Rb2K3NaF6 (C2)

Rb2K3NaF6 was modelled from RbNa2F3 (Immm; itself a constructed crystal) by replacing 75% of the Na by K in an ordered pattern.

r2SCAN: meta-GGA DFT (our DFT code), gave the structure
HSE06: hybrid DFT (our DFT code), relaxed for itself
PBEsol: plane-wave DFT (our DFT code), relaxed for itself

Computing times, on virtual CPUs of a shared AMD EPYC server
Method | k-points | One run
r2SCAN (our DFT code) | 5×5×5 | 2 min on 1 CPU
PBEsol (our DFT code) | 5×5×5 | 62 s on 1 CPU
r2SCAN+D3(BJ) (our DFT code) | 5×5×5 | 66 s on 1 CPU
HSE06 (our DFT code) | 3×3×3 | 90 s on 1 CPU
One run is the wall time to compute the 12-atom cell from scratch, at fixed geometry with those k-points, plus any analysis of its bands, orbitals and charges, which differs between methods. Semilocal runs correct the energies, forces and stresses of HSE06 (our DFT code) for a coarse k-mesh, and a single run's time leaves them out.

A machine-learned potential finds that this structure, once disturbed, distorts and gains at least 42 meV per atom. The HSE06 k-mesh is coarse, which can put its gap about 0.05 eV off.

data_Rb2K3NaF6
_symmetry_space_group_name_H-M 'C2'
_symmetry_Int_Tables_number 5
_cell_length_a 6.188
_cell_length_b 12.958
_cell_length_c 6.186
_cell_angle_alpha 90
_cell_angle_beta 107.13
_cell_angle_gamma 90
loop_
_atom_site_label
_atom_site_fract_x
_atom_site_fract_y
_atom_site_fract_z
F1 0 0.9981 0.5
F2 0 0.5152 0
F3 0.2614 0.1758 0.2326
F4 0.2305 0.8112 0.2294
K1 0 0.8099 0.5
K2 0 0.32 0
Na1 0 0.6879 0
K3 0 0.1851 0.5
Rb1 0 0.0021 0
Rb2 0 0.5075 0.5

Band gap (eV): r2SCAN gives 5.94, HSE06 gives 7.08, PBEsol gives 5.22
Formation energy (eV/atom): r2SCAN gives −2.830, HSE06 gives −2.696, PBEsol gives −2.620
Volume per atom (Å³): r2SCAN gives 19.75, HSE06 gives 20.52, PBEsol gives 19.74
Harmonic-mean electron mass (m_e): r2SCAN gives 0.553, HSE06 gives 0.553, PBEsol gives 0.536

In r2SCAN the gap is direct in this ordered cell; the valence edge is mainly F p; the conduction edge is mainly K s and Rb s. Local-orbital LDA in the program CP2K disagrees on the volume per atom, giving 18.08 Å³.

At 0 K, r2SCAN finds it unstable, with imaginary vibration at the zone centre (down to 68i cm⁻¹).